Relaxed structures from a DFT study of B on Ga's site at the intrinsic stacking fault on (111) in GaAs (F-43m)

They can include metastable forms, forms that only their symmetry keeps from distorting, and reference structures, such as a clean host or a free molecule. Many lattices were held, and may come from another functional. Learned potentials proposed many of the starting structures, and made any amorphous part.

A periodic cell with the fault and a point defect at one site (96 As, 1 B and 95 Ga atoms), relaxed in r2SCAN:
192
Lattice="12.0318 -6.9465 0 0 13.8931 0 0 0 26.2312" pbc="T T T"
As 0.002 -0.001 2.151
As 6.02 -3.474 2.434
As 10.028 -3.473 2.433
As 4.011 0 2.435
As 8.021 0.001 2.433
As 2.004 3.474 2.435
As 6.013 3.472 2.435
As 10.027 3.473 2.435
As 0 6.95 2.435
As 4.01 6.947 2.433
As 8.022 6.946 2.434
As 2.006 10.42 2.435
Ga 10.028 -1.156 3.25
Ga 1.971 -1.137 3.177
Ga 0 2.273 3.175
Ga 10.064 5.81 3.176
Ga 8.025 -4.632 3.252
Ga 6.017 -1.159 3.25
Ga 4.008 2.315 3.253
Ga 8.019 2.317 3.251
Ga 2.004 5.791 3.25
Ga 6.016 5.788 3.25
Ga 0.001 9.265 3.254
Ga 4.014 9.263 3.25
As 8.023 -4.631 5.707
As 6.016 -1.155 5.705
As 10.026 -1.159 5.705
As 1.983 -1.144 5.654
As 0.001 2.288 5.652
As 4.009 2.315 5.709
As 8.024 2.316 5.706
As 2.006 5.787 5.705
As 6.017 5.791 5.705
As 10.051 5.802 5.653
As 0.001 9.264 5.709
As 4.009 9.262 5.705
Ga 10.033 -5.792 6.513
Ga 3.994 -2.304 6.495
Ga 8.02 -2.316 6.525
Ga 1.999 1.154 6.514
Ga 6.016 1.161 6.526
Ga 10.029 1.157 6.526
Ga 0 4.609 6.495
Ga 4.013 4.631 6.526
Ga 8.04 4.643 6.495
Ga 2.004 8.103 6.526
Ga 6.017 8.107 6.525
Ga 0.001 11.586 6.514
As 10.03 -5.79 8.972
As 4.002 -2.31 8.961
As 8.021 -2.314 8.981
As 2.003 1.157 8.973
As 6.016 1.159 8.981
As 10.027 1.158 8.982
As 0 4.622 8.96
As 4.011 4.632 8.982
As 8.03 4.637 8.96
As 2.005 8.104 8.981
As 6.016 8.105 8.98
As 0 11.581 8.973
Ga 6.009 -3.468 9.796
Ga 10.029 -3.475 9.801
Ga 0 0.001 9.806
Ga 4.008 0.001 9.802
Ga 8.022 0.001 9.807
Ga 2.004 3.472 9.802
Ga 6.024 3.479 9.796
Ga 10.028 3.477 9.802
Ga 0 6.939 9.797
Ga 4.011 6.948 9.806
Ga 8.025 6.947 9.801
Ga 2.005 10.423 9.802
As 6.012 -3.471 12.268
As 10.027 -3.472 12.272
As 0 0 12.275
As 4.009 -0.001 12.274
As 8.021 0.001 12.276
As 2.003 3.474 12.273
As 6.018 3.476 12.269
As 10.025 3.475 12.274
As -0.001 6.944 12.269
As 4.01 6.947 12.276
As 8.021 6.946 12.272
As 2.006 10.422 12.274
Ga 10.025 -5.788 13.101
Ga 4.011 -2.316 13.109
Ga 8.019 -2.316 13.1
Ga 12.03 -2.314 13.108
Ga 2.005 1.159 13.103
Ga 6.014 1.16 13.1
Ga 10.027 1.158 13.101
Ga 4.011 4.63 13.101
Ga 8.019 4.632 13.108
Ga 2.002 8.104 13.101
Ga 6.016 8.107 13.099
Ga -0.001 11.577 13.103
As 10.025 -5.787 15.571
As 4.014 -2.317 15.581
As 8.021 -2.315 15.57
As 2.006 1.159 15.572
As 6.015 1.159 15.571
As 10.027 1.16 15.572
As 0 4.636 15.581
As 4.01 4.631 15.571
As 8.017 4.63 15.581
As 2.004 8.106 15.571
As 6.016 8.106 15.57
As -0.001 11.578 15.573
Ga 6.022 -3.476 16.405
Ga 10.025 -3.472 16.397
Ga -0.001 0.002 16.391
Ga 4.011 0.002 16.398
Ga 8.021 0.001 16.392
Ga 2.006 3.474 16.398
Ga 6.009 3.471 16.406
Ga 10.027 3.474 16.398
Ga 4.01 6.948 16.392
Ga 8.02 6.949 16.396
Ga 0 6.955 16.406
Ga 2.005 10.42 16.398
As -0.001 0.001 18.847
As 8.021 0.001 18.849
As 4.01 6.947 18.849
As 6.03 -3.481 18.867
As 10.027 -3.47 18.854
As 4.011 -0.001 18.856
As 2.004 3.476 18.856
As 6 3.465 18.867
As 10.024 3.473 18.857
As 8.019 6.945 18.854
As 0 6.965 18.868
As 2.007 10.42 18.856
Ga 8.04 -4.641 19.699
Ga 2.004 -1.156 19.668
Ga 6.019 -1.161 19.673
Ga 10.028 -1.151 19.673
Ga -0.001 2.316 19.667
Ga 3.992 2.305 19.702
Ga 8.015 2.315 19.674
Ga 2.004 5.795 19.673
Ga 6.012 5.786 19.673
Ga 10.026 5.79 19.667
Ga 0 9.285 19.702
Ga 4.016 9.262 19.673
As 2.006 -1.158 22.125
As 6.022 -1.162 22.129
As 10.027 -1.149 22.13
As 0 2.318 22.124
As 8.013 2.312 22.13
As 2.004 5.798 22.13
As 6.009 5.784 22.129
As 10.025 5.787 22.124
As 4.018 9.26 22.13
As 8.057 -4.652 22.17
As 3.974 2.295 22.172
As 0 9.304 22.173
Ga 4.013 -2.316 22.942
Ga 8.029 -2.322 22.95
Ga 0 4.635 22.941
Ga 8.019 4.63 22.941
Ga 6.027 8.101 22.95
Ga 10.077 -5.818 23.004
Ga 1.954 1.129 23.005
Ga 6.005 1.154 22.951
Ga 10.028 1.169 22.951
Ga 4.002 4.625 22.951
Ga 2.004 8.116 22.951
Ga 0 11.637 23.007
As 4.019 -2.319 25.396
As 8.059 -2.346 25.403
As 5.968 1.141 25.404
As 10.034 1.206 25.404
As -0.001 4.642 25.395
As 3.972 4.601 25.404
As 8.013 4.626 25.395
As 6.064 8.087 25.403
As 1.998 8.153 25.405
As 10.258 -5.921 25.488
As 1.774 1.026 25.49
As -0.001 11.842 25.491
Ga 6.03 -3.48 26.21
Ga 10.076 -3.537 26.216
B 0 0 26.214
Ga 3.929 -0.01 26.217
Ga 8.02 0.001 26.211
Ga 1.955 3.41 26.217
Ga 6.002 3.466 26.211
Ga 10.057 3.549 26.218
Ga 4.012 6.948 26.211
Ga 8.104 6.936 26.216
Ga 0.001 6.963 26.211
Ga 1.975 10.496 26.218
